Relaxed structures from a DFT study of these cases:
- a 2-atom Pd cluster on bare α-Al2O3(0001)
- a single Pd adatom on bare α-Al2O3(0001)
- a 3-atom Pd cluster on bare α-Al2O3(0001)
- a 4-atom Pd cluster on bare α-Al2O3(0001)
- a 5-atom Pd cluster on bare α-Al2O3(0001)
- a 6-atom Pd cluster on bare α-Al2O3(0001)

They can include metastable forms and reference structures, such as a clean host or a free molecule. Learned potentials proposed many of the starting structures, and made any amorphous part.

A slab (Al56O84Pd5, net moment 2 μB), relaxed in rev-vdW-DF2 with the first 35 atoms held:
145
Lattice="12.5758 0 0 -6.2879 10.891 0 0 0 25.3" pbc="T T F"
Al 0.001 0 2
Al 8.085 1.556 2
Al 3.594 3.112 2
Al -0.897 4.668 2
Al 7.187 6.224 2
Al 2.696 7.78 2
Al -1.796 9.336 2
O 11.002 0.59 2.137
O 1.299 1.069 2.137
O 3.871 1.453 2.137
O 6.511 2.146 2.137
O 9.383 2.625 2.137
O -0.621 3.009 2.137
O 2.019 3.702 2.137
O 4.892 4.181 2.137
O 7.464 4.565 2.137
O -2.472 5.258 2.137
O 0.401 5.737 2.137
O 2.972 6.121 2.137
O 5.612 6.814 2.137
O -4.091 7.293 2.137
O -1.519 7.677 2.137
O 1.121 8.369 2.137
O 3.994 8.848 2.137
O 6.565 9.233 2.137
O -3.37 9.925 2.137
O -0.498 10.404 2.137
O 2.074 10.789 2.137
Al 5.39 1.038 3.002
Al 0.899 2.593 3.002
Al 8.984 4.149 3.002
Al 4.492 5.705 3.002
Al 0.001 7.261 3.002
Al -4.49 8.817 3.002
Al 3.594 10.373 3.002
Al 2.695 0.52 3.305
Al 10.781 2.073 3.301
Al 6.29 3.63 3.305
Al 1.799 5.187 3.3
Al -2.696 6.744 3.301
Al 5.391 8.299 3.304
Al 0.898 9.854 3.305
O 4.275 0.064 4.308
O 6.792 0.56 4.308
O 9.595 0.932 4.301
O -0.217 1.617 4.298
O 2.304 2.112 4.299
O 5.105 2.493 4.309
O 7.866 3.174 4.306
O 10.379 3.668 4.288
O 0.616 4.044 4.287
O 3.382 4.734 4.299
O 5.892 5.226 4.302
O 8.695 5.604 4.301
O -1.116 6.292 4.288
O 1.405 6.785 4.3
O 4.206 7.16 4.303
O 6.968 7.839 4.303
O -3.092 8.34 4.3
O -0.284 8.718 4.304
O 2.479 9.401 4.301
O 4.997 9.892 4.301
O -4.776 10.264 4.296
Al 8.089 1.555 5.206
Al 3.593 3.113 5.203
Al -0.898 4.666 5.152
Al 7.185 6.221 5.201
Al 2.695 7.785 5.197
Al -1.8 9.336 5.205
Al -6.282 10.889 5.199
Al 5.39 1.04 5.625
Al 0.903 2.582 5.635
Al 8.977 4.146 5.629
Al 4.499 5.705 5.611
Al -0.001 7.273 5.628
Al -4.493 8.822 5.614
Al 3.594 10.369 5.614
O 8.378 0.101 6.531
O 11.176 0.475 6.507
O 1.116 0.952 6.494
O 3.878 1.66 6.529
O 6.687 2.041 6.532
O 9.209 2.523 6.513
O -0.63 3.225 6.479
O 2.211 3.601 6.481
O 4.706 4.1 6.54
O 7.465 4.777 6.514
O -2.292 5.153 6.49
O 0.224 5.631 6.474
O 2.981 6.327 6.515
O 5.781 6.701 6.526
O 8.301 7.198 6.519
O -1.525 7.892 6.496
O 1.306 8.258 6.518
O 3.811 8.754 6.521
O 6.577 9.432 6.523
O -3.205 9.812 6.535
O -0.678 10.31 6.529
Al 1.802 5.18 7.429
Al 2.678 0.534 7.537
Al 10.801 2.06 7.478
Al 6.293 3.634 7.532
Al -2.701 6.746 7.474
Al 5.392 8.302 7.522
Al 0.898 9.847 7.531
Al -0.887 4.671 7.709
Al 0.011 0.023 7.806
Al 8.097 1.571 7.815
Al 3.56 3.104 7.82
Al 7.196 6.211 7.808
Al 2.684 7.781 7.806
Al -1.788 9.327 7.812
O -0.386 1.563 8.639
O 0.645 4.209 8.588
O -1.281 6.211 8.596
O 6.975 0.452 8.693
O 9.623 1.16 8.695
O 2.422 2.017 8.675
O 5.101 2.707 8.696
O 7.705 3.095 8.702
O -2.019 3.578 8.652
O 3.163 4.647 8.701
O 6.08 5.111 8.705
O 8.727 5.798 8.681
O 1.549 6.649 8.682
O 4.206 7.367 8.686
O 6.786 7.737 8.687
O -2.905 8.208 8.7
O -0.269 8.902 8.687
O 2.292 9.297 8.703
O 5.178 9.79 8.684
O -4.773 10.484 8.706
O -2.202 10.855 8.695
Al 5.389 1.04 8.835
Al 4.496 5.702 8.812
Al -4.489 8.817 8.816
Al 3.596 10.378 8.835
Al 8.98 4.16 9.084
Al 0.003 7.273 9.134
Al 0.881 2.567 9.271
Pd 1.081 5.024 10.574
Pd -1.443 3.577 10.76
Pd -1.372 6.15 10.875
Pd 0.914 2.663 11.726
Pd -0.357 4.759 12.824

A slab (Al56O84Pd6, net moment 2 μB), relaxed in r2SCAN+rVV10 with the first 35 atoms held:
146
Lattice="12.5758 0 0 -6.2879 10.891 0 0 0 25.3" pbc="T T F"
Al 0.001 0 2
Al 8.085 1.556 2
Al 3.594 3.112 2
Al -0.897 4.668 2
Al 7.187 6.224 2
Al 2.696 7.78 2
Al -1.796 9.336 2
O 11.002 0.59 2.137
O 1.299 1.069 2.137
O 3.871 1.453 2.137
O 6.511 2.146 2.137
O 9.383 2.625 2.137
O -0.621 3.009 2.137
O 2.019 3.702 2.137
O 4.892 4.181 2.137
O 7.464 4.565 2.137
O -2.472 5.258 2.137
O 0.401 5.737 2.137
O 2.972 6.121 2.137
O 5.612 6.814 2.137
O -4.091 7.293 2.137
O -1.519 7.677 2.137
O 1.121 8.369 2.137
O 3.994 8.848 2.137
O 6.565 9.233 2.137
O -3.37 9.925 2.137
O -0.498 10.404 2.137
O 2.074 10.789 2.137
Al 5.39 1.038 3.002
Al 0.899 2.593 3.002
Al 8.984 4.149 3.002
Al 4.492 5.705 3.002
Al 0.001 7.261 3.002
Al -4.49 8.817 3.002
Al 3.594 10.373 3.002
Al 2.7 0.517 3.289
Al 10.776 2.075 3.292
Al 6.288 3.628 3.29
Al 1.8 5.188 3.282
Al -2.691 6.744 3.29
Al 5.388 8.3 3.28
Al 0.897 9.855 3.285
O 4.267 0.053 4.295
O 6.787 0.562 4.284
O 9.598 0.94 4.29
O -0.214 1.625 4.29
O 2.301 2.117 4.285
O 5.107 2.482 4.279
O 7.879 3.178 4.295
O 10.401 3.672 4.309
O 0.605 4.039 4.289
O 3.375 4.71 4.282
O 5.893 5.214 4.28
O 8.7 5.615 4.309
O -1.121 6.291 4.279
O 1.393 6.781 4.254
O 4.213 7.151 4.253
O 6.983 7.84 4.285
O -3.096 8.347 4.287
O -0.292 8.717 4.276
O 2.481 9.409 4.252
O 5.008 9.899 4.279
O -4.786 10.281 4.295
Al 2.694 7.783 5.098
Al 12.559 0.013 5.196
Al 8.08 1.553 5.193
Al 3.614 3.095 5.184
Al -0.893 4.7 5.189
Al 7.169 6.211 5.182
Al -1.786 9.326 5.199
Al 0.904 2.593 5.535
Al -4.485 8.825 5.533
Al 5.395 1.029 5.601
Al 8.993 4.144 5.611
Al 4.49 5.688 5.605
Al -0.002 7.276 5.615
Al 3.583 10.386 5.612
O 0.211 5.626 6.445
O 2.946 6.326 6.38
O 5.814 6.697 6.427
O 1.318 8.292 6.409
O 3.817 8.738 6.392
O 8.354 0.109 6.47
O 11.194 0.459 6.481
O 1.111 1.022 6.514
O 3.884 1.655 6.48
O 6.682 2.034 6.497
O 9.214 2.525 6.509
O 2.159 3.579 6.51
O 4.691 4.065 6.478
O 7.48 4.786 6.496
O -2.28 5.138 6.505
O -1.519 7.891 6.462
O 6.598 9.417 6.503
O -3.242 9.791 6.526
O -0.69 10.302 6.493
O -0.522 3.18 6.599
O 8.291 7.29 6.59
Al 1.806 5.231 7.389
Al 5.349 8.268 7.37
Al 2.706 0.52 7.53
Al 6.274 3.634 7.51
Al -2.645 6.747 7.541
Al 0.906 9.832 7.483
Al 10.761 2.03 7.551
Al 2.695 7.792 7.605
Al 8.098 1.524 7.783
Al 3.613 3.119 7.783
Al -0.882 4.706 7.81
Al 7.147 6.196 7.798
Al -1.747 9.3 7.808
Al 6.258 10.878 7.81
Al 0.871 2.594 8.309
Al -4.47 8.78 8.298
O 4.205 7.276 8.425
O 1.532 6.729 8.485
O 6.972 0.421 8.647
O -0.407 1.51 8.649
O 2.459 2.023 8.6
O 7.689 3.068 8.637
O 3.223 4.685 8.609
O 6.012 5.118 8.633
O 8.699 5.798 8.636
O -1.247 6.222 8.647
O 6.737 7.758 8.646
O -2.897 8.218 8.64
O -0.229 8.869 8.625
O 2.355 9.291 8.582
O 5.103 9.748 8.61
O -4.777 10.436 8.59
O -2.177 10.848 8.635
O 9.601 1.079 8.654
O 5.115 2.686 8.654
O -2.008 3.566 8.651
O 0.68 4.286 8.657
Al 5.402 1.026 8.791
Al 8.986 4.141 8.788
Al 4.503 5.745 9.218
Al 0.017 7.26 9.227
Al 3.575 10.367 9.247
Pd 2.027 5.195 10.425
Pd 2.591 7.866 10.409
Pd 5.326 8.393 10.413
Pd 4.178 6.232 11.596
Pd 0.552 6.936 11.602
Pd 3.604 9.789 11.653

A slab (Al56O84Pd6, net moment 2 μB), relaxed in r2SCAN+rVV10 with the first 35 atoms held:
146
Lattice="12.5758 0 0 -6.2879 10.891 0 0 0 25.3" pbc="T T F"
Al 0.001 0 2
Al 8.085 1.556 2
Al 3.594 3.112 2
Al -0.897 4.668 2
Al 7.187 6.224 2
Al 2.696 7.78 2
Al -1.796 9.336 2
O 11.002 0.59 2.137
O 1.299 1.069 2.137
O 3.871 1.453 2.137
O 6.511 2.146 2.137
O 9.383 2.625 2.137
O -0.621 3.009 2.137
O 2.019 3.702 2.137
O 4.892 4.181 2.137
O 7.464 4.565 2.137
O -2.472 5.258 2.137
O 0.401 5.737 2.137
O 2.972 6.121 2.137
O 5.612 6.814 2.137
O -4.091 7.293 2.137
O -1.519 7.677 2.137
O 1.121 8.369 2.137
O 3.994 8.848 2.137
O 6.565 9.233 2.137
O -3.37 9.925 2.137
O -0.498 10.404 2.137
O 2.074 10.789 2.137
Al 5.39 1.038 3.002
Al 0.899 2.593 3.002
Al 8.984 4.149 3.002
Al 4.492 5.705 3.002
Al 0.001 7.261 3.002
Al -4.49 8.817 3.002
Al 3.594 10.373 3.002
Al 2.694 0.523 3.287
Al 10.78 2.073 3.282
Al 6.29 3.629 3.288
Al 1.798 5.187 3.28
Al -2.695 6.739 3.276
Al 5.388 8.301 3.286
Al 0.902 9.854 3.285
O 4.264 0.054 4.306
O 6.785 0.562 4.292
O 9.595 0.928 4.283
O -0.215 1.613 4.275
O 2.303 2.112 4.281
O 5.097 2.491 4.297
O 7.863 3.173 4.289
O 10.374 3.669 4.253
O 0.617 4.038 4.257
O 3.385 4.731 4.286
O 5.886 5.224 4.285
O 8.684 5.611 4.28
O -1.114 6.295 4.253
O 1.414 6.792 4.276
O 4.206 7.158 4.285
O 6.971 7.835 4.286
O -3.093 8.352 4.283
O -0.276 8.719 4.278
O 2.487 9.402 4.28
O 5.009 9.893 4.296
O -4.78 10.262 4.287
Al -0.901 4.664 5.101
Al 0.005 0.017 5.197
Al 8.09 1.551 5.188
Al 3.583 3.11 5.186
Al 7.173 6.208 5.183
Al 2.699 7.793 5.177
Al -1.774 9.325 5.18
Al -4.498 8.819 5.524
Al 5.386 1.042 5.602
Al 0.893 2.588 5.612
Al 8.973 4.136 5.607
Al 4.491 5.705 5.578
Al 0.015 7.268 5.599
Al 3.599 10.375 5.594
O -0.651 3.22 6.413
O 2.214 3.601 6.45
O -2.291 5.159 6.396
O 0.232 5.615 6.382
O -1.52 7.911 6.426
O 8.376 0.1 6.496
O 11.185 0.473 6.49
O 1.11 0.966 6.463
O 3.875 1.663 6.504
O 6.679 2.042 6.5
O 9.202 2.515 6.467
O 4.697 4.121 6.541
O 7.472 4.798 6.481
O 2.984 6.321 6.493
O 5.776 6.691 6.488
O 8.314 7.234 6.502
O 1.315 8.257 6.476
O 3.814 8.754 6.485
O 6.623 9.411 6.525
O -0.7 10.306 6.495
O -3.275 9.756 6.592
Al 1.761 5.182 7.373
Al -2.648 6.726 7.364
Al 2.665 0.561 7.542
Al 10.793 2.093 7.478
Al 6.314 3.636 7.516
Al 5.388 8.3 7.509
Al 0.899 9.84 7.506
Al -0.906 4.664 7.613
Al 0.005 0.058 7.806
Al 8.101 1.584 7.775
Al 3.559 3.112 7.786
Al 7.199 6.209 7.781
Al 2.675 7.788 7.766
Al -1.759 9.316 7.799
Al -4.475 8.85 8.273
O -1.219 6.231 8.426
O 0.606 4.194 8.483
O 6.97 0.457 8.631
O 9.619 1.163 8.642
O -0.382 1.592 8.619
O 2.425 2.041 8.64
O 5.1 2.711 8.647
O 7.722 3.111 8.633
O -2.039 3.619 8.586
O 8.754 5.767 8.603
O 1.524 6.671 8.616
O 4.198 7.36 8.628
O 6.818 7.755 8.589
O -2.908 8.176 8.642
O -0.255 8.873 8.633
O 2.301 9.306 8.646
O 5.167 9.8 8.624
O -4.771 10.493 8.637
O -2.187 10.858 8.638
O 3.142 4.66 8.68
O 6.083 5.117 8.66
Al 4.5 5.7 8.665
Al 5.392 1.049 8.764
Al 3.594 10.388 8.762
Al 0.889 2.61 9.209
Al 8.982 4.129 9.229
Al -0.039 7.254 9.208
Pd -0.986 4.546 10.448
Pd 1.595 5.365 10.436
Pd -2.789 6.611 10.393
Pd 0.839 3.211 11.597
Pd 9.387 4.433 11.645
Pd -0.357 6.753 11.602

A slab (Al56O84Pd6, net moment 2 μB), relaxed in r2SCAN+rVV10 with the first 35 atoms held:
146
Lattice="12.5758 0 0 -6.2879 10.891 0 0 0 25.3" pbc="T T F"
Al 0.001 0 2
Al 8.085 1.556 2
Al 3.594 3.112 2
Al -0.897 4.668 2
Al 7.187 6.224 2
Al 2.696 7.78 2
Al -1.796 9.336 2
O 11.002 0.59 2.137
O 1.299 1.069 2.137
O 3.871 1.453 2.137
O 6.511 2.146 2.137
O 9.383 2.625 2.137
O -0.621 3.009 2.137
O 2.019 3.702 2.137
O 4.892 4.181 2.137
O 7.464 4.565 2.137
O -2.472 5.258 2.137
O 0.401 5.737 2.137
O 2.972 6.121 2.137
O 5.612 6.814 2.137
O -4.091 7.293 2.137
O -1.519 7.677 2.137
O 1.121 8.369 2.137
O 3.994 8.848 2.137
O 6.565 9.233 2.137
O -3.37 9.925 2.137
O -0.498 10.404 2.137
O 2.074 10.789 2.137
Al 5.39 1.038 3.002
Al 0.899 2.593 3.002
Al 8.984 4.149 3.002
Al 4.492 5.705 3.002
Al 0.001 7.261 3.002
Al -4.49 8.817 3.002
Al 3.594 10.373 3.002
Al 2.699 0.519 3.285
Al 10.778 2.079 3.286
Al 6.289 3.63 3.284
Al 1.798 5.184 3.287
Al -2.694 6.743 3.281
Al 5.391 8.294 3.277
Al 0.895 9.856 3.285
O 4.284 0.067 4.281
O 6.806 0.558 4.297
O 9.591 0.927 4.286
O -0.229 1.608 4.305
O 2.294 2.116 4.29
O 5.103 2.483 4.282
O 7.868 3.173 4.278
O 10.387 3.667 4.279
O 0.605 4.043 4.293
O 3.372 4.73 4.288
O 5.885 5.225 4.26
O 8.7 5.595 4.262
O -1.107 6.289 4.284
O 1.397 6.78 4.282
O 4.195 7.167 4.281
O 6.972 7.85 4.259
O -3.079 8.347 4.278
O -0.284 8.715 4.285
O 2.48 9.391 4.285
O 4.991 9.908 4.282
O -4.766 10.274 4.276
Al 7.185 6.221 5.122
Al 8.088 1.576 5.196
Al 3.597 3.107 5.186
Al -0.906 4.666 5.182
Al 2.683 7.763 5.18
Al -1.791 9.349 5.179
Al -6.263 10.879 5.176
Al 3.585 10.375 5.518
Al 5.394 1.04 5.595
Al 0.891 2.598 5.6
Al 8.977 4.145 5.613
Al 4.486 5.691 5.609
Al 0 7.259 5.578
Al -4.476 8.82 5.602
O 7.447 4.783 6.442
O -2.278 5.155 6.442
O 5.795 6.711 6.407
O 8.316 7.171 6.399
O 6.564 9.469 6.422
O 8.422 0.071 6.53
O 1.091 0.971 6.492
O 3.882 1.653 6.495
O 6.692 2.029 6.49
O 9.192 2.522 6.462
O -0.621 3.216 6.503
O 2.186 3.594 6.492
O 4.711 4.068 6.465
O 0.213 5.666 6.518
O 2.983 6.357 6.481
O -1.511 7.886 6.485
O 1.282 8.245 6.489
O 3.821 8.791 6.499
O -3.181 9.814 6.479
O -0.68 10.311 6.489
O 11.09 0.42 6.593
Al -2.713 6.739 7.359
Al 5.441 8.284 7.353
Al 2.69 0.505 7.504
Al 10.743 2.122 7.544
Al 6.295 3.656 7.489
Al 1.818 5.189 7.506
Al 0.889 9.854 7.511
Al 7.177 6.22 7.664
Al 8.083 1.613 7.804
Al 3.605 3.136 7.768
Al -0.934 4.67 7.78
Al 2.7 7.767 7.776
Al -1.826 9.34 7.774
Al -6.26 10.878 7.795
Al 3.599 10.412 8.241
O 6.851 7.794 8.436
O 8.729 5.758 8.514
O 6.958 0.464 8.624
O 9.595 1.16 8.636
O -0.397 1.526 8.638
O 2.473 2.013 8.627
O 5.119 2.716 8.643
O 7.694 3.142 8.618
O -2.073 3.603 8.641
O 0.605 4.268 8.642
O 3.223 4.663 8.616
O 6.045 5.17 8.607
O -1.334 6.224 8.637
O 4.258 7.322 8.603
O -2.988 8.226 8.626
O -0.3 8.918 8.634
O 2.325 9.311 8.586
O 5.164 9.735 8.629
O -4.757 10.439 8.631
O -2.198 10.86 8.65
O 1.59 6.673 8.655
Al 0.011 7.261 8.683
Al 5.384 1.051 8.758
Al 0.896 2.607 8.76
Al 8.96 4.145 9.225
Al 4.481 5.67 9.23
Al -4.554 8.823 9.206
Pd -3.175 6.81 10.347
Pd 5.21 8.155 10.349
Pd 6.88 6.152 10.727
Pd 8.769 4.696 11.601
Pd 4.523 6.065 11.64
Pd 7.545 8.459 11.615

A slab (Al56O84Pd6, net moment 2 μB), relaxed in r2SCAN+rVV10 with the first 35 atoms held:
146
Lattice="12.5758 0 0 -6.2879 10.891 0 0 0 25.3" pbc="T T F"
Al 0.001 0 2
Al 8.085 1.556 2
Al 3.594 3.112 2
Al -0.897 4.668 2
Al 7.187 6.224 2
Al 2.696 7.78 2
Al -1.796 9.336 2
O 11.002 0.59 2.137
O 1.299 1.069 2.137
O 3.871 1.453 2.137
O 6.511 2.146 2.137
O 9.383 2.625 2.137
O -0.621 3.009 2.137
O 2.019 3.702 2.137
O 4.892 4.181 2.137
O 7.464 4.565 2.137
O -2.472 5.258 2.137
O 0.401 5.737 2.137
O 2.972 6.121 2.137
O 5.612 6.814 2.137
O -4.091 7.293 2.137
O -1.519 7.677 2.137
O 1.121 8.369 2.137
O 3.994 8.848 2.137
O 6.565 9.233 2.137
O -3.37 9.925 2.137
O -0.498 10.404 2.137
O 2.074 10.789 2.137
Al 5.39 1.038 3.002
Al 0.899 2.593 3.002
Al 8.984 4.149 3.002
Al 4.492 5.705 3.002
Al 0.001 7.261 3.002
Al -4.49 8.817 3.002
Al 3.594 10.373 3.002
Al 2.695 0.52 3.285
Al 10.781 2.073 3.281
Al 6.29 3.63 3.285
Al 1.798 5.187 3.28
Al -2.695 6.743 3.281
Al 5.391 8.298 3.285
Al 0.898 9.854 3.285
O 4.276 0.063 4.287
O 6.793 0.563 4.289
O 9.594 0.93 4.282
O -0.216 1.614 4.279
O 2.303 2.112 4.28
O 5.103 2.492 4.289
O 7.867 3.174 4.286
O 10.379 3.67 4.267
O 0.615 4.042 4.264
O 3.385 4.733 4.28
O 5.892 5.23 4.282
O 8.693 5.603 4.282
O -1.114 6.291 4.267
O 1.405 6.788 4.28
O 4.205 7.159 4.286
O 6.969 7.838 4.286
O -3.094 8.343 4.28
O -0.284 8.718 4.284
O 2.482 9.4 4.282
O 4.997 9.893 4.284
O -4.779 10.263 4.278
Al -0.897 4.665 5.124
Al 8.09 1.556 5.181
Al 3.592 3.113 5.177
Al 7.185 6.219 5.177
Al 2.693 7.786 5.176
Al -1.799 9.335 5.177
Al -6.281 10.889 5.177
Al 5.391 1.04 5.589
Al 0.901 2.581 5.604
Al 8.979 4.148 5.6
Al 4.498 5.706 5.577
Al 0 7.272 5.604
Al -4.493 8.821 5.58
Al 3.593 10.368 5.58
O -0.628 3.227 6.437
O 2.212 3.595 6.441
O -2.288 5.155 6.445
O 0.224 5.625 6.426
O -1.527 7.899 6.449
O 8.383 0.098 6.497
O 11.175 0.471 6.474
O 1.111 0.954 6.46
O 3.882 1.662 6.491
O 6.686 2.037 6.496
O 9.204 2.521 6.467
O 4.706 4.104 6.502
O 7.469 4.782 6.477
O 2.982 6.328 6.48
O 5.778 6.696 6.492
O 8.3 7.201 6.485
O 1.309 8.254 6.479
O 3.806 8.758 6.489
O 6.581 9.432 6.489
O -3.21 9.807 6.499
O -0.683 10.317 6.488
Al 10.8 2.065 7.424
Al 1.796 5.175 7.374
Al -2.687 6.748 7.42
Al 2.677 0.535 7.494
Al 6.297 3.635 7.49
Al 5.387 8.301 7.484
Al 0.893 9.842 7.49
Al -0.881 4.684 7.658
Al 0.009 0.025 7.766
Al 8.099 1.573 7.769
Al 3.562 3.105 7.771
Al 7.201 6.211 7.765
Al 2.668 7.773 7.769
Al -1.788 9.325 7.763
O 0.643 4.197 8.529
O -1.261 6.229 8.533
O 6.973 0.456 8.63
O 9.625 1.157 8.63
O -0.388 1.566 8.591
O 2.424 2.019 8.616
O 5.103 2.704 8.63
O 7.712 3.1 8.64
O -2.03 3.581 8.556
O 3.164 4.652 8.624
O 6.079 5.114 8.643
O 8.738 5.793 8.624
O 1.51 6.643 8.616
O 4.196 7.359 8.625
O 6.79 7.739 8.625
O -2.909 8.207 8.639
O -0.273 8.902 8.61
O 2.29 9.294 8.648
O 5.17 9.792 8.62
O -4.774 10.481 8.644
O -2.2 10.857 8.628
Al 5.389 1.04 8.73
Al 4.497 5.699 8.706
Al -4.489 8.819 8.709
Al 3.589 10.376 8.721
Al 8.983 4.156 9.038
Al 0.887 2.571 9.187
Al -0.019 7.308 9.185
Pd 1.089 5.231 10.4
Pd -1.47 3.549 10.626
Pd -1.854 6.04 10.697
Pd 0.936 2.924 11.602
Pd 0.221 7.307 11.671
Pd -0.501 4.91 12.637

A slab (Al56O84Pd6, net moment 2 μB), relaxed in r2SCAN+rVV10 with the first 35 atoms held:
146
Lattice="12.5758 0 0 -6.2879 10.891 0 0 0 25.3" pbc="T T F"
Al 0.001 0 2
Al 8.085 1.556 2
Al 3.594 3.112 2
Al -0.897 4.668 2
Al 7.187 6.224 2
Al 2.696 7.78 2
Al -1.796 9.336 2
O 11.002 0.59 2.137
O 1.299 1.069 2.137
O 3.871 1.453 2.137
O 6.511 2.146 2.137
O 9.383 2.625 2.137
O -0.621 3.009 2.137
O 2.019 3.702 2.137
O 4.892 4.181 2.137
O 7.464 4.565 2.137
O -2.472 5.258 2.137
O 0.401 5.737 2.137
O 2.972 6.121 2.137
O 5.612 6.814 2.137
O -4.091 7.293 2.137
O -1.519 7.677 2.137
O 1.121 8.369 2.137
O 3.994 8.848 2.137
O 6.565 9.233 2.137
O -3.37 9.925 2.137
O -0.498 10.404 2.137
O 2.074 10.789 2.137
Al 5.39 1.038 3.002
Al 0.899 2.593 3.002
Al 8.984 4.149 3.002
Al 4.492 5.705 3.002
Al 0.001 7.261 3.002
Al -4.49 8.817 3.002
Al 3.594 10.373 3.002
Al 2.694 0.52 3.287
Al 10.784 2.069 3.281
Al 6.284 3.631 3.284
Al 1.8 5.187 3.282
Al -2.691 6.748 3.28
Al 5.39 8.301 3.286
Al 0.896 9.851 3.286
O 4.275 0.06 4.285
O 6.788 0.556 4.282
O 9.586 0.951 4.3
O -0.218 1.617 4.278
O 2.304 2.111 4.277
O 5.106 2.489 4.282
O 7.874 3.169 4.291
O 10.381 3.678 4.272
O 0.621 4.04 4.263
O 3.394 4.733 4.276
O 5.914 5.226 4.299
O 8.688 5.6 4.287
O -1.127 6.276 4.282
O 1.402 6.785 4.279
O 4.211 7.158 4.286
O 6.968 7.846 4.281
O -3.096 8.341 4.276
O -0.289 8.71 4.282
O 2.482 9.406 4.282
O 4.992 9.903 4.284
O -4.78 10.265 4.278
Al -0.871 4.652 5.145
Al 0.005 0.003 5.181
Al 8.058 1.541 5.194
Al 3.597 3.111 5.176
Al 7.189 6.252 5.193
Al 2.695 7.785 5.175
Al -1.803 9.331 5.181
Al 8.986 4.149 5.501
Al 5.377 1.029 5.594
Al 0.909 2.579 5.614
Al 4.503 5.699 5.588
Al -0.007 7.272 5.613
Al -4.493 8.834 5.589
Al 3.596 10.377 5.591
O -0.623 3.229 6.438
O 2.221 3.6 6.432
O 0.205 5.621 6.426
O -1.538 7.893 6.45
O 8.381 0.122 6.497
O 11.175 0.486 6.482
O 1.112 0.951 6.46
O 3.876 1.659 6.485
O 6.68 2.02 6.478
O 9.211 2.613 6.55
O 4.715 4.088 6.492
O 7.544 4.736 6.549
O -2.355 5.113 6.521
O 2.983 6.329 6.471
O 5.801 6.688 6.49
O 8.293 7.209 6.478
O 1.311 8.258 6.471
O 3.81 8.759 6.485
O 6.572 9.438 6.486
O -3.206 9.813 6.495
O -0.683 10.304 6.484
Al 1.799 5.177 7.383
Al 2.677 0.535 7.497
Al 10.835 2.066 7.482
Al 6.261 3.606 7.519
Al -2.692 6.776 7.466
Al 5.387 8.309 7.482
Al 0.884 9.828 7.496
Al -0.852 4.677 7.713
Al 0.014 0.027 7.772
Al 8.074 1.541 7.804
Al 3.549 3.101 7.768
Al 7.192 6.239 7.806
Al 2.668 7.772 7.764
Al -1.784 9.326 7.767
Al 8.956 4.147 8.161
O 0.676 4.186 8.516
O -1.249 6.241 8.534
O 6.95 0.433 8.645
O 9.623 1.143 8.632
O -0.364 1.563 8.614
O 2.422 2.013 8.61
O 5.079 2.689 8.642
O 7.68 3.083 8.603
O -2.02 3.584 8.596
O 3.175 4.653 8.617
O 6.06 5.119 8.633
O 8.744 5.802 8.605
O 1.517 6.648 8.603
O 4.2 7.363 8.621
O 6.783 7.761 8.644
O -0.272 8.885 8.606
O 2.293 9.296 8.64
O 5.174 9.794 8.625
O -4.771 10.482 8.647
O -2.203 10.852 8.634
O -2.913 8.227 8.65
Al 5.376 1.033 8.787
Al 4.488 5.707 8.774
Al -4.489 8.827 8.77
Al 3.595 10.369 8.763
Al 0.906 2.582 9.24
Al -0.005 7.3 9.229
Pd 1.167 5.255 10.429
Pd -1.27 3.475 10.658
Pd -1.714 5.955 10.737
Pd 1.109 2.942 11.636
Pd 0.279 7.31 11.708
Pd -0.405 4.889 12.694
